Relaxed structures from a DFT study of these cases, among others:
- the reaction Zn* + 2 F* + Al(CH3)3(g) → Zn vacancy + ZnF(CH3)(g) + AlF(CH3)2(g) at a top Zn atom (originally bonded to 5 F) on ZnF2(110)
- the reaction Zn* + F* + Al(CH3)3(g) → Zn(CH3)* + AlF(CH3)2(g) at a top Zn atom (originally bonded to 5 F) on ZnF2(110)
- the reaction Zn* + F* + CH4(g) → Zn(CH3)* + HF(g) at a top Zn atom (originally bonded to 5 F) on ZnF2(110)
- a top Zn atom (originally bonded to 5 F) carrying 1 CH3 (the surface has 1 F fewer) on ZnF2(110)
- the reaction Zn(CH3)* + F* → Zn vacancy + ZnF(CH3)(g) at a top Zn atom (originally bonded to 5 F) on ZnF2(110)
- the etch reaction ZnF2(s) + CH4(g) → ZnF(CH3)(g) + HF(g) of bulk ZnF2 (P42/mnm)
- the reaction Zn* + 2 F* → Zn vacancy + ZnF2(g) at a top Zn atom (originally bonded to 5 F) on ZnF2(110)
- the reaction Zn* + 2 F* + CH4(g) → Zn vacancy + ZnF(CH3)(g) + HF(g) at a top Zn atom (originally bonded to 5 F) on ZnF2(110)

They can include metastable forms and reference structures, such as a clean host or a free molecule. Learned potentials proposed many of the starting structures, and made any amorphous part.

A slab (1 C, 95 F, 3 H and 48 Zn atoms), relaxed in r2SCAN+rVV10 with the first 40 atoms held:
147
Lattice="13.2354 0 0 6.6177 12.4841 0 0 0 30" pbc="T T F"
F 0.038 0 6
F 6.654 0 6
F 6.655 3.121 6
F 13.273 3.121 6
F 6.655 6.242 6
F 13.272 6.242 6
F 6.656 9.364 6
F 13.272 9.363 6
F 4.474 1.561 6.997
F 11.092 1.561 6.997
F 4.474 4.682 6.997
F 11.091 4.682 6.997
F 4.474 7.803 6.997
F 11.091 7.803 6.997
F 11.091 10.924 6.997
F 17.709 10.924 6.997
Zn 6.56 1.561 7.133
Zn 13.178 1.561 7.133
Zn 6.56 4.682 7.133
Zn 13.178 4.682 7.133
Zn 6.56 7.803 7.133
Zn 13.178 7.803 7.133
Zn 6.56 10.924 7.133
Zn 13.178 10.924 7.133
F 2.024 1.561 7.246
F 8.642 1.561 7.245
F 8.642 4.682 7.246
F 15.259 4.682 7.246
F 8.642 7.803 7.246
F 15.259 7.803 7.245
F 8.642 10.924 7.246
F 15.259 10.924 7.246
Zn 3.267 0 7.312
Zn 9.885 0 7.311
Zn 3.267 3.121 7.311
Zn 9.884 3.121 7.311
Zn 9.884 6.242 7.312
Zn 16.502 6.242 7.311
Zn 9.884 9.363 7.312
Zn 16.502 9.363 7.311
F 6.465 6.261 8.549
F 19.683 12.468 8.534
F 6.471 3.122 8.557
F 13.086 3.124 8.554
F 13.082 6.246 8.557
F 6.464 9.362 8.56
F 13.082 9.364 8.555
F 13.068 12.476 8.552
F 3.401 3.122 9.261
F 10.009 3.17 9.265
F 3.424 6.25 9.266
F 9.967 6.256 9.319
F 9.974 9.316 9.277
F 16.675 9.367 9.267
F 9.996 12.47 9.261
F 16.67 12.47 9.259
F 7.932 1.529 10.421
F 1.327 1.576 10.386
F 14.569 4.694 10.431
F 14.574 7.811 10.422
F 14.57 10.926 10.417
Zn 13.227 0.038 10.491
Zn 9.922 1.569 10.503
F 7.939 4.667 10.463
Zn 6.615 6.213 10.512
Zn 6.606 9.365 10.545
F 7.896 10.923 10.497
Zn 9.916 10.907 10.523
F 5.287 1.541 10.648
Zn 3.307 1.563 10.556
F 11.915 1.581 10.624
Zn 6.624 3.1 10.564
Zn 13.236 3.141 10.56
Zn 3.31 4.682 10.563
F 5.291 4.659 10.624
Zn 13.232 6.252 10.553
F 7.907 7.816 10.573
Zn 16.549 7.802 10.556
Zn 13.239 9.364 10.552
Zn 16.547 10.924 10.561
Zn 13.224 12.469 10.553
Zn 9.922 4.725 10.695
F 11.915 4.695 10.679
F 5.311 7.818 10.712
Zn 9.928 7.763 10.698
F 11.917 7.813 10.672
F 11.906 10.911 10.666
F 18.548 10.924 10.727
F 9.816 3.053 11.814
F 9.754 9.419 11.838
F 9.816 12.481 11.835
F 3.226 3.122 11.857
F 16.515 6.254 11.868
F 16.489 9.362 11.86
F 16.501 12.476 11.851
F 9.824 6.251 12.048
F 0.142 0.146 12.48
F 6.687 6.133 12.495
F 13.457 6.258 12.528
F 13.474 9.406 12.536
F 6.69 3.05 12.559
F 13.461 3.102 12.552
F 13.371 12.452 12.553
F 6.609 9.404 12.711
F 11.293 4.513 13.647
F 11.256 7.965 13.59
Zn 6.682 11.094 13.713
Zn 3.342 0.024 13.788
Zn 3.362 3.133 13.812
Zn 9.979 3.067 13.775
Zn 3.38 6.241 13.824
Zn 6.703 7.644 13.755
Zn 16.561 9.346 13.807
Zn 9.964 9.388 13.801
Zn 16.607 12.457 13.805
F 11.237 1.506 13.914
F 4.586 1.562 13.867
F 8.69 4.491 13.942
F 4.612 4.693 13.922
Zn 13.245 7.812 13.939
F 11.173 10.956 13.937
Zn 6.677 1.53 13.99
Zn 13.302 1.627 14.029
Zn 6.71 4.599 14.036
Zn 13.284 4.693 13.961
F 4.668 7.852 13.986
Zn 13.284 10.914 13.977
F 17.891 10.864 13.978
F 8.76 1.499 14.104
F 2.139 1.575 14.146
F 15.387 4.686 14.11
F 15.411 7.777 14.115
F 15.412 10.919 14.121
F 8.671 10.993 14.05
Zn 10.118 6.184 14.183
F 8.489 8.229 14.198
F 6.596 6.253 15.068
F 13.18 6.26 15.075
F 13.248 9.357 15.103
F 19.826 12.444 15.06
F 13.209 12.457 15.125
F 6.524 3.055 15.168
F 13.238 3.159 15.161
C 10.037 6.41 16.111
H 10.476 7.365 16.409
H 9.003 6.368 16.451
H 10.614 5.618 16.593

A slab (1 C, 95 F, 3 H and 48 Zn atoms), relaxed in r2SCAN+rVV10 with the first 40 atoms held:
147
Lattice="13.2354 0 0 6.6177 12.4841 0 0 0 30" pbc="T T F"
F 0.038 0 6
F 6.654 0 6
F 6.655 3.121 6
F 13.273 3.121 6
F 6.655 6.242 6
F 13.272 6.242 6
F 6.656 9.364 6
F 13.272 9.363 6
F 4.474 1.561 6.997
F 11.092 1.561 6.997
F 4.474 4.682 6.997
F 11.091 4.682 6.997
F 4.474 7.803 6.997
F 11.091 7.803 6.997
F 11.091 10.924 6.997
F 17.709 10.924 6.997
Zn 6.56 1.561 7.133
Zn 13.178 1.561 7.133
Zn 6.56 4.682 7.133
Zn 13.178 4.682 7.133
Zn 6.56 7.803 7.133
Zn 13.178 7.803 7.133
Zn 6.56 10.924 7.133
Zn 13.178 10.924 7.133
F 2.024 1.561 7.246
F 8.642 1.561 7.245
F 8.642 4.682 7.246
F 15.259 4.682 7.246
F 8.642 7.803 7.246
F 15.259 7.803 7.245
F 8.642 10.924 7.246
F 15.259 10.924 7.246
Zn 3.267 0 7.312
Zn 9.885 0 7.311
Zn 3.267 3.121 7.311
Zn 9.884 3.121 7.311
Zn 9.884 6.242 7.312
Zn 16.502 6.242 7.311
Zn 9.884 9.363 7.312
Zn 16.502 9.363 7.311
F 13.097 3.124 8.55
F 19.693 12.467 8.542
F 6.457 3.113 8.559
F 13.096 6.247 8.556
F 6.454 6.261 8.554
F 6.45 9.373 8.559
F 13.087 9.365 8.551
F 13.077 12.476 8.559
F 10.036 0 9.266
F 3.394 3.119 9.265
F 10.009 3.172 9.275
F 3.409 6.248 9.267
F 10.008 6.251 9.263
F 9.976 9.318 9.288
F 16.661 9.374 9.27
F 9.985 12.456 9.266
F 1.324 1.572 10.405
F 7.923 4.654 10.43
F 14.563 10.925 10.443
Zn 13.225 0.032 10.501
F 7.936 1.535 10.454
Zn 9.922 1.59 10.535
Zn 13.236 3.135 10.546
F 14.567 4.699 10.462
Zn 6.634 6.216 10.529
F 7.891 7.836 10.529
F 14.568 7.809 10.451
Zn 6.591 9.36 10.548
Zn 13.233 9.369 10.538
F 7.898 10.914 10.536
Zn 3.308 1.554 10.553
F 11.914 1.58 10.612
Zn 6.619 3.107 10.573
Zn 3.313 4.681 10.566
F 5.289 4.668 10.647
Zn 13.224 6.251 10.55
Zn 16.547 7.805 10.553
Zn 9.913 10.887 10.556
Zn 16.543 10.935 10.563
Zn 13.221 12.475 10.562
F 5.288 1.549 10.658
Zn 9.922 4.738 10.675
F 11.941 4.688 10.69
Zn 9.924 7.748 10.662
F 5.3 7.811 10.716
F 11.937 7.816 10.688
F 11.903 10.913 10.658
F 18.543 10.921 10.73
F 9.829 12.472 11.834
F 9.899 0.003 11.858
F 3.204 3.118 11.857
F 9.867 3.089 11.858
F 9.806 6.253 11.883
F 16.505 6.258 11.868
F 9.809 9.374 11.887
F 16.47 9.366 11.863
F 0.099 0.151 12.495
F 6.714 6.153 12.521
F 13.397 9.392 12.542
F 6.73 3.065 12.576
F 13.412 3.101 12.555
F 13.454 6.263 12.571
F 13.345 12.438 12.566
F 6.632 9.38 12.719
Zn 6.677 11.078 13.716
Zn 9.995 0.007 13.812
F 4.578 1.536 13.835
Zn 3.36 3.122 13.81
Zn 9.943 3.152 13.819
Zn 3.447 6.252 13.814
Zn 6.749 7.633 13.809
Zn 9.908 9.314 13.848
Zn 16.545 9.355 13.808
Zn 9.975 12.479 13.787
F 11.286 4.617 13.921
F 4.61 4.667 13.887
Zn 13.329 4.661 13.898
F 11.189 7.846 13.934
Zn 13.263 7.833 13.887
Zn 6.671 1.529 13.997
F 11.216 1.575 13.961
F 4.662 7.88 13.989
F 11.154 10.883 13.969
Zn 13.264 10.914 14.001
F 17.879 10.882 13.967
F 8.661 11.011 14.007
F 8.74 1.503 14.092
F 2.135 1.57 14.133
Zn 13.289 1.614 14.056
Zn 6.731 4.587 14.082
F 15.388 4.723 14.115
F 15.397 7.751 14.11
F 15.402 10.933 14.104
F 8.669 4.474 14.223
F 8.388 8.365 14.492
F 6.494 6.242 15.098
F 12.954 6.251 15.088
F 13.313 9.329 15.105
F 19.807 12.429 15.071
F 13.176 12.454 15.141
F 6.414 3.03 15.183
F 13.313 3.177 15.161
Zn 10.86 6.17 15.184
H 8.699 6.29 16.446
C 9.746 6.326 16.74
H 9.945 7.269 17.252
H 9.952 5.508 17.432

A slab (1 C, 95 F, 3 H and 48 Zn atoms), relaxed in r2SCAN+rVV10 with the first 40 atoms held:
147
Lattice="13.2354 0 0 6.6177 12.4841 0 0 0 30" pbc="T T F"
F 0.038 0 6
F 6.654 0 6
F 6.655 3.121 6
F 13.273 3.121 6
F 6.655 6.242 6
F 13.272 6.242 6
F 6.656 9.364 6
F 13.272 9.363 6
F 4.474 1.561 6.997
F 11.092 1.561 6.997
F 4.474 4.682 6.997
F 11.091 4.682 6.997
F 4.474 7.803 6.997
F 11.091 7.803 6.997
F 11.091 10.924 6.997
F 17.709 10.924 6.997
Zn 6.56 1.561 7.133
Zn 13.178 1.561 7.133
Zn 6.56 4.682 7.133
Zn 13.178 4.682 7.133
Zn 6.56 7.803 7.133
Zn 13.178 7.803 7.133
Zn 6.56 10.924 7.133
Zn 13.178 10.924 7.133
F 2.024 1.561 7.246
F 8.642 1.561 7.245
F 8.642 4.682 7.246
F 15.259 4.682 7.246
F 8.642 7.803 7.246
F 15.259 7.803 7.245
F 8.642 10.924 7.246
F 15.259 10.924 7.246
Zn 3.267 0 7.312
Zn 9.885 0 7.311
Zn 3.267 3.121 7.311
Zn 9.884 3.121 7.311
Zn 9.884 6.242 7.312
Zn 16.502 6.242 7.311
Zn 9.884 9.363 7.312
Zn 16.502 9.363 7.311
F 13.08 3.096 8.545
F 6.464 9.386 8.545
F 13.07 12.482 8.55
F 13.072 0.003 8.55
F 6.464 3.119 8.557
F 6.475 6.242 8.562
F 13.086 6.242 8.558
F 13.086 9.369 8.556
F 3.354 0.003 9.262
F 10.072 -0.001 9.26
F 3.36 3.107 9.269
F 10.037 3.155 9.269
F 3.391 6.243 9.262
F 9.989 6.24 9.309
F 9.976 9.328 9.272
F 16.655 9.379 9.267
F 7.934 1.543 10.416
F 14.563 4.702 10.395
F 14.564 7.822 10.44
F 14.569 10.938 10.421
Zn 13.213 0.003 10.53
F 1.295 1.53 10.515
Zn 9.927 1.57 10.506
Zn 13.231 3.156 10.502
F 7.935 4.668 10.502
F 7.935 7.781 10.469
Zn 6.613 9.33 10.502
Zn 9.918 10.914 10.51
F 7.893 10.955 10.52
F 5.279 1.544 10.64
Zn 3.301 1.562 10.566
Zn 6.615 3.108 10.556
Zn 3.304 4.685 10.563
F 5.281 4.661 10.639
Zn 6.611 6.224 10.577
Zn 13.225 6.261 10.568
F 5.282 7.789 10.601
Zn 16.538 7.803 10.562
Zn 13.23 9.376 10.555
Zn 16.544 10.924 10.562
Zn 13.229 12.482 10.551
Zn 9.921 4.723 10.698
F 11.917 4.692 10.651
Zn 9.923 7.76 10.697
F 11.915 7.822 10.665
F 11.907 10.933 10.651
F 18.546 10.951 10.729
F 11.945 1.546 10.752
F 9.853 0.005 11.841
F 9.854 3.041 11.825
F 9.777 9.439 11.824
F 9.823 12.48 11.843
F 3.205 3.116 11.867
F 16.47 6.244 11.861
F 16.513 9.374 11.87
F 9.876 6.241 12.026
F 6.657 3.047 12.546
F 13.491 3.219 12.471
F 6.639 9.264 12.48
F 13.45 9.441 12.539
F 6.637 6.225 12.573
F 13.433 6.261 12.552
F 13.361 12.482 12.556
F 0.088 0.002 12.797
F 11.289 7.97 13.618
Zn 13.272 1.744 13.738
F 11.312 4.473 13.676
Zn 6.675 10.748 13.75
Zn 3.329 0.014 13.789
Zn 3.321 3.136 13.823
Zn 9.966 3.097 13.794
Zn 3.337 6.246 13.82
Zn 9.973 9.385 13.787
Zn 16.6 9.356 13.827
Zn 16.558 12.473 13.787
F 4.524 1.573 13.943
F 8.671 4.529 13.868
F 4.57 4.688 13.915
F 8.656 7.996 13.923
F 11.161 10.957 13.943
F 11.279 1.471 13.985
Zn 6.654 1.56 13.982
Zn 6.681 4.654 13.994
Zn 13.255 4.748 14.02
Zn 6.687 7.738 14.046
F 4.594 7.809 13.966
Zn 13.255 7.838 13.967
Zn 13.283 10.928 13.979
F 17.884 10.969 13.961
F 2.045 1.531 14.104
F 8.774 1.536 14.11
F 15.352 4.677 14.135
F 15.368 7.808 14.084
F 15.408 10.906 14.122
F 8.654 11.007 14.117
Zn 10.021 6.242 14.181
F 6.598 0.001 15.111
F 6.531 3.092 15.132
F 13.254 3.081 15.084
F 13.243 6.293 15.136
F 6.55 9.416 15.093
F 13.232 9.39 15.126
F 6.593 6.197 15.17
C 10.154 6.264 16.126
H 10.661 5.37 16.495
H 10.731 7.126 16.465
H 9.153 6.306 16.561

A molecule (1 C, 1 F, 3 H and 1 Zn atoms), relaxed in r2SCAN+rVV10:
6
pbc="F F F"
Zn -0.977 0.238 -0.574
F -2.441 0.595 -1.433
C 0.614 -0.15 0.361
H 1.48 0.2 -0.203
H 0.612 0.342 1.334
H 0.711 -1.225 0.515
